Relaxed structures: amorphous C at 3.639 g/cm³

A learned potential made each cell by melting and quenching, and DFT then relaxed it at 0 K.

A cell of the glass, at a fixed density (C100), relaxed in r2SCAN+rVV10:
100
Lattice="8.1837 0 0 0 8.1837 0 0 0 8.1837" pbc="T T T"
C 3.291 1.704 0.227
C 0.916 1.761 0.164
C 4.401 6.887 0.181
C 1.914 7.885 0.188
C 5.562 1.437 0.27
C 7.494 4.607 0.516
C 7.622 0.226 0.748
C 1.49 6.57 0.681
C 5.891 2.832 0.788
C 6.668 5.796 0.871
C 2.622 0.666 1.085
C 4.601 3.646 1.086
C 2.588 5.839 1.185
C 5.494 0.406 1.283
C 1.334 3.837 1.286
C 3.624 2.6 1.409
C 7.436 7.029 1.413
C 1.567 1.672 1.597
C 4.602 7.507 1.557
C 7.998 3.88 1.729
C 6.989 2.606 1.842
C 7.548 1.168 1.897
C 0.604 6.732 1.924
C 2.284 2.993 2.034
C 3.459 0.219 2.206
C 6.025 5.337 2.16
C 6.392 0.493 2.417
C 4.828 4.451 2.377
C 2.889 6.174 2.448
C 0.668 1.106 2.584
C 4.116 1.604 2.624
C 5.467 6.636 2.603
C 6.714 7.33 2.695
C 7.503 4.721 2.842
C 1.126 7.862 2.895
C 6.26 2.514 3.143
C 0.299 5.761 3.1
C 2.589 7.555 3.113
C 5.509 1.272 3.205
C 3.738 5.403 3.26
C 5.174 3.492 3.462
C 2.583 3.263 3.64
C 3.946 2.634 3.769
C 4.766 6.349 3.842
C 7.532 6.777 3.796
C 0.454 1.801 3.872
C 7.38 2.621 4.088
C 7.372 4.052 4.173
C 0.466 7.61 4.212
C 2.71 4.724 4.271
C 1.222 5.39 4.394
C 1.724 2.372 4.508
C 5.276 0.76 4.585
C 5.864 4.138 4.597
C 3.06 7.835 4.606
C 0.021 0.665 4.749
C 4.538 7.623 4.715
C 5.555 5.559 4.788
C 6.78 6.312 4.872
C 4.116 1.814 5.019
C 2.748 1.208 5.061
C 0.311 4.389 5.173
C 1.16 6.727 5.196
C 6.658 0.82 5.338
C 6.944 2.252 5.462
C 1.11 3.193 5.721
C 5.836 3.183 5.834
C 3.346 4.855 5.808
C 2.44 7.045 5.819
C 0.653 0.962 6.023
C 4.673 5.643 5.983
C 4.82 7.157 6.136
C 7.281 6.199 6.178
C 0.016 2.289 6.295
C 4.492 2.505 6.279
C 2.121 1.036 6.376
C 7.662 4.782 6.413
C 0.377 6.786 6.444
C 6.836 0.187 6.73
C 3.542 3.661 6.717
C 6.381 4.073 6.823
C 2.573 5.794 6.773
C 6.209 7.05 6.828
C 0.119 8.149 6.844
C 2.104 3.338 6.975
C 2.597 7.981 6.968
C 5.322 5.041 7.206
C 4.097 7.949 7.215
C 4.444 1.335 7.509
C 2.134 2.009 7.506
C 1.118 5.989 7.473
C 7.791 2.29 7.718
C 0.309 4.803 7.654
C 6.837 1.038 7.905
C 6.825 3.443 8.034
C 4.205 4.403 7.953
C 5.731 6.253 7.989
C 1.378 3.961 8.106
C 0.633 0.331 8.162
C 3.432 5.677 8.169

A cell of the glass, at a fixed density (C100), relaxed in r2SCAN+rVV10:
100
Lattice="8.1837 0 0 0 8.1837 0 0 0 8.1837" pbc="T T T"
C 2.254 5.873 0.045
C 0.949 0.292 0.197
C 5.196 0.505 0.22
C 3.647 0.316 0.305
C 2.391 4.369 0.294
C 3.034 1.654 0.425
C 7.286 5.323 0.473
C 1.559 1.567 0.718
C 4.929 3.086 0.829
C 0.079 4.33 0.987
C 0.589 7.272 1.01
C 4.975 6.049 1.066
C 7.314 3.215 1.199
C 7.295 0.844 1.325
C 1.894 6.646 1.346
C 3.672 2.577 1.423
C 3.132 7.617 1.438
C 5.87 0.465 1.547
C 6.188 5.366 1.521
C 2.84 3.788 1.672
C 6.008 3.831 1.654
C 4.097 6.608 1.841
C 7.844 2.057 1.984
C 7.846 7.877 2.048
C 1.15 1.957 2.051
C 0.687 4.547 2.343
C 1.636 3.332 2.403
C 6.374 7.546 2.549
C 3.06 0.362 2.571
C 3.835 1.673 2.61
C 5.271 1.286 2.685
C 1.576 5.877 2.673
C 6.382 6.142 2.879
C 1.671 0.816 3.013
C 6.018 3.712 3.067
C 3.375 4.311 3.117
C 0.496 8.095 3.198
C 3.972 6.481 3.268
C 7.527 2.042 3.43
C 6.064 2.294 3.442
C 7.709 4.449 3.41
C 2.815 5.583 3.508
C 5.397 0.129 3.617
C 2.359 3.321 3.668
C 4.883 4.385 3.701
C 0.768 6.733 3.704
C 3.822 7.852 3.683
C 5.213 5.857 3.776
C 3.182 2.164 3.929
C 7.608 5.881 3.912
C 7.873 0.765 3.987
C 8.059 3.337 4.231
C 2.145 1.184 4.396
C 1.301 3.343 4.741
C 5.519 1.968 4.756
C 2.885 8.128 4.84
C 5.857 0.538 4.995
C 4.112 2.484 4.982
C 2.409 5.716 4.961
C 1.735 6.992 4.961
C 4.858 3.903 5.092
C 5.583 6.261 5.227
C 7.347 0.552 5.272
C 1.272 1.987 5.422
C 7.117 6.066 5.361
C 7.348 3.286 5.517
C 5.941 3.009 5.63
C 1.65 4.494 5.596
C 7.922 1.889 5.934
C 4.832 5.179 5.886
C 5.186 7.748 5.922
C 3.808 0.209 6.049
C 7.719 7.433 6.017
C 3.434 5.602 6.069
C 2.878 4.311 6.247
C 4.019 1.796 6.283
C 7.53 4.664 6.264
C 1.014 7.261 6.254
C 0.723 4.776 6.739
C 1.769 1.75 6.758
C 5.161 2.562 6.858
C 1.678 0.165 7.092
C 3.019 2.21 7.233
C 3.116 7.901 7.24
C 5.292 4.958 7.256
C 0.997 6.102 7.29
C 7.838 1.96 7.401
C 3.178 3.666 7.425
C 3.39 6.438 7.37
C 5.666 7.582 7.401
C 7.178 7.573 7.426
C 6.706 4.513 7.49
C 4.585 3.747 7.683
C 0.97 2.425 7.808
C 4.867 6.288 7.85
C 6.887 2.852 8.037
C 1.022 3.908 8.041
C 7.734 0.662 8.081
C 5.609 2.046 8.131
C 8.005 6.512 8.179

A cell of the glass, at a fixed density (C100), relaxed in r2SCAN+rVV10:
100
Lattice="8.1837 0 0 0 8.1837 0 0 0 8.1837" pbc="T T T"
C 3.478 0.878 0.018
C 0.048 4.343 0.006
C 0.127 7.709 0.025
C 6.033 3.108 0.242
C 3.633 5.64 0.167
C 6.078 5.746 0.199
C 3.421 3.332 0.331
C 2.546 4.583 0.301
C 1.442 0 0.491
C 5.683 1.731 0.548
C 5.853 7.26 0.504
C 1.363 1.61 0.573
C 7.053 1.204 0.99
C 7.157 7.901 0.953
C 0.42 5.399 1.082
C 3.873 0.586 1.389
C 3.925 6.198 1.506
C 4.714 7.497 1.538
C 6.155 3.77 1.597
C 1.762 5.072 1.601
C 6.232 5.261 1.555
C 4.687 1.767 1.713
C 3.836 3.06 1.701
C 1.823 7.637 1.821
C 1.78 1.762 2.001
C 7.508 5.838 2.111
C 2.571 6.322 2.099
C 2.687 0.583 2.228
C 7.508 7.356 2.234
C 7.46 1.766 2.322
C 4.91 5.375 2.313
C 7.211 3.187 2.352
C 4.829 3.886 2.408
C 2.624 3.006 2.592
C 0.619 7.867 2.692
C 0.623 1.244 2.76
C 1.782 4.166 2.819
C 5.189 7.581 2.98
C 5.159 1.725 3.154
C 6.595 7.945 3.235
C 6.579 1.282 3.374
C 7.697 3.841 3.368
C 7.596 5.298 3.512
C 5.144 6.165 3.527
C 2.995 0.516 3.646
C 2.8 6.253 3.594
C 4.481 0.534 3.733
C 4.741 3.12 3.748
C 1.023 1.84 4.021
C 3.221 2.973 4.029
C 0.648 3.274 3.995
C 1.983 5.049 3.963
C 0.873 7.234 3.995
C 0.665 5.729 4.22
C 2.27 7.469 4.185
C 6.368 5.944 4.305
C 2.54 1.703 4.426
C 4.022 6.205 4.422
C 6.849 7.386 4.6
C 6.933 1.547 4.856
C 5.448 3.654 4.988
C 2.699 4.166 5.007
C 4.831 0.471 5.144
C 0.237 1.602 5.205
C 0.047 7.396 5.19
C 6.27 0.311 5.394
C 5.966 5.091 5.446
C 4.111 7.427 5.417
C 2.645 7.427 5.534
C 6.403 2.745 5.595
C 0.515 3.097 5.567
C 3.578 5.27 5.556
C 0.234 5.88 5.659
C 2.819 1.48 5.86
C 0.579 0.408 6.018
C 4.367 1.516 6.13
C 5.016 2.881 6.211
C 1.78 3.602 6.212
C 7.248 5.01 6.192
C 2.081 0.277 6.325
C 7.478 3.489 6.281
C 4.851 5.528 6.349
C 2.543 6.207 6.307
C 6.615 0.104 6.729
C 2.388 2.46 6.716
C 4.575 6.955 6.687
C 1.213 5.814 6.784
C 7.914 0.504 7.195
C 1.434 4.488 7.383
C 3.288 6.737 7.448
C 5.476 7.854 7.424
C 4.783 1.001 7.56
C 7.33 5.445 7.605
C 4.837 3.571 7.652
C 4.882 5.05 7.705
C 2.554 8.03 7.703
C 7.492 3.112 7.795
C 0.319 6.325 7.943
C 2.637 2.136 8.058
C 8.079 1.762 8.166

A cell of the glass, at a fixed density (C100), relaxed in r2SCAN+rVV10:
100
Lattice="8.1837 0 0 0 8.1837 0 0 0 8.1837" pbc="T T T"
C 6.567 2.923 0.014
C 2.749 2.456 0.073
C 3.91 3.249 0.07
C 7.763 2.015 0.205
C 5.143 6.405 0.155
C 3.647 0.203 0.28
C 7.486 0.522 0.32
C 5.085 0.783 0.257
C 5.215 4.93 0.287
C 0.735 8.074 0.352
C 5.148 2.322 0.458
C 1.605 5.535 0.643
C 3.054 5.856 0.836
C 6.364 4.287 0.913
C 3.887 4.556 0.871
C 7.214 5.541 1.081
C 6.251 0.236 1.214
C 6.072 6.808 1.329
C 2.781 0.655 1.537
C 2.652 2.128 1.528
C 0.055 2.348 1.531
C 1.385 0.099 1.642
C 5.14 2.418 1.927
C 1.369 2.473 2.106
C 6.015 3.646 2.14
C 1.249 5.64 2.088
C 0.65 1.216 2.318
C 3.711 4.213 2.289
C 3.135 6.723 2.284
C 3.657 8.049 2.273
C 5.837 1.161 2.434
C 3.709 2.741 2.413
C 8.041 5.355 2.424
C 1.647 7.058 2.454
C 7.306 3.014 2.564
C 2.213 4.6 2.817
C 5.896 6.379 2.762
C 5.143 4.569 2.918
C 4.711 0.339 3.057
C 1.349 3.464 3.166
C 8.14 3.995 3.284
C 7.268 6.267 3.328
C 6.868 1.863 3.354
C 8.105 1.038 3.536
C 3.436 6.198 3.573
C 5.317 7.387 3.745
C 7.98 7.698 3.771
C 3.349 2.42 3.852
C 1.253 7.389 3.87
C 4.06 1.13 4.147
C 2.479 5.292 4.079
C 5.215 3.961 4.281
C 1.817 2.702 4.368
C 6.156 2.526 4.516
C 1.479 6.171 4.513
C 4.428 6.526 4.463
C 0.911 1.568 4.652
C 6.959 5.543 4.701
C 3.947 3.427 4.751
C 7.758 4.228 4.773
C 1.733 0.312 4.909
C 5.361 1.345 4.909
C 5.499 5.315 4.907
C 5.945 8.083 4.925
C 7.367 7.784 5.065
C 3.194 0.435 5.15
C 2.969 4.468 5.201
C 7.139 2.988 5.539
C 1.825 3.646 5.676
C 0.827 5.966 5.719
C 7.572 6.47 5.667
C 3.838 7.333 5.656
C 0.611 4.536 5.817
C 0.021 1.891 5.872
C 4.076 2.741 6.043
C 7.903 0.441 6.095
C 4.945 1.61 6.235
C 5.166 7.686 6.193
C 3.455 1.396 6.264
C 5.121 5.401 6.252
C 1.169 8.129 6.266
C 3.615 5.122 6.375
C 3.088 6.515 6.743
C 1.549 6.747 6.732
C 6.754 3.632 6.922
C 5.617 6.554 6.937
C 4.129 3.767 6.985
C 7.017 6.723 7.006
C 5.583 0.606 7.074
C 5.47 4.348 7.075
C 7.032 0.101 7.203
C 8.112 4.545 7.23
C 0.66 2.076 7.269
C 1.431 0.772 7.44
C 1.679 3.148 7.493
C 2.865 1.142 7.562
C 7.784 5.879 7.904
C 1.081 4.27 8.104
C 0.893 6.611 8.063
C 3.679 6.854 8.14

A cell of the glass, at a fixed density (C100), relaxed in r2SCAN+rVV10:
100
Lattice="8.1837 0 0 0 8.1837 0 0 0 8.1837" pbc="T T T"
C 3.838 3.921 0.062
C 5.478 4.122 0.148
C 2.216 0.841 0.432
C 5.931 2.634 0.378
C 7.445 2.229 0.731
C 0.703 4.245 0.936
C 1.294 7.849 0.869
C 1.753 3.156 0.993
C 3.089 5.989 1.084
C 4.163 6.978 1.055
C 4.028 0.302 1.179
C 6.351 0.164 1.252
C 3.183 3.583 1.317
C 7.002 5.93 1.394
C 6.019 4.712 1.498
C 8.028 3.261 1.639
C 1.972 6.716 1.577
C 7.428 1.015 1.744
C 5.231 2.253 1.729
C 5.184 0.815 1.805
C 3.018 1.132 1.772
C 1.114 5.436 1.895
C 6.293 7.06 2.009
C 0.476 0.211 2.055
C 3.761 2.484 2.08
C 3.339 4.878 2.087
C 4.952 6.587 2.218
C 1.134 2.705 2.313
C 6.896 3.8 2.387
C 4.843 5.143 2.458
C 8.048 5.773 2.494
C 1.19 1.277 2.927
C 6.113 2.711 2.933
C 2.059 5 2.937
C 2.568 0.659 3.138
C 0.036 7.13 3.094
C 2.762 7.32 3.062
C 7.062 1.52 3.179
C 4.906 0.493 3.265
C 4.344 7.324 3.325
C 1.567 3.678 3.44
C 6.842 7.372 3.416
C 7.506 4.618 3.462
C 3.8 2.613 3.654
C 6.28 0.522 3.849
C 5.103 4.746 3.881
C 2.14 6.253 3.877
C 3.826 1.199 4.013
C 0.179 1.377 4.014
C 5.129 3.239 4.003
C 0.367 3.853 4.289
C 0.839 6.927 4.333
C 2.575 3.135 4.365
C 6.455 5.071 4.406
C 6.421 6.513 4.541
C 4.988 6.92 4.689
C 0.545 0.172 4.943
C 4.386 5.658 4.919
C 0.352 2.46 5.002
C 2.928 5.729 4.967
C 6.331 0.681 5.348
C 2.861 4.239 5.323
C 1.814 2.184 5.412
C 1.753 0.72 5.5
C 5.487 3.19 5.472
C 0.554 4.583 5.542
C 0.385 6.107 5.548
C 4.005 0.749 5.663
C 5.161 8.01 5.739
C 6.444 4.333 5.823
C 7.241 6.711 5.798
C 2.782 8.16 5.808
C 7.565 8.178 5.882
C 6.269 2.028 6.102
C 4.123 3.79 6.05
C 2.658 6.732 6.125
C 7.729 2.52 6.349
C 1.778 4.186 6.306
C 4.534 5.208 6.333
C 7.751 4.02 6.492
C 1.307 6.504 6.732
C 2.107 2.775 6.796
C 5.801 5.027 6.967
C 4.189 1.53 7.08
C 3.583 2.925 7.118
C 3.645 6.14 7.053
C 6.533 6.305 7.089
C 5.575 7.48 7.168
C 7.799 0.323 7.346
C 1.597 5.186 7.35
C 5.657 1.655 7.445
C 0.049 1.795 7.648
C 0.202 4.815 7.849
C 4.305 7.219 7.78
C 6.338 0.326 7.894
C 0.463 7.322 7.875
C 3.595 0.466 7.961
C 1.512 2.103 8.018
C 2.971 5.262 8.009
C 7.617 6.139 8.171
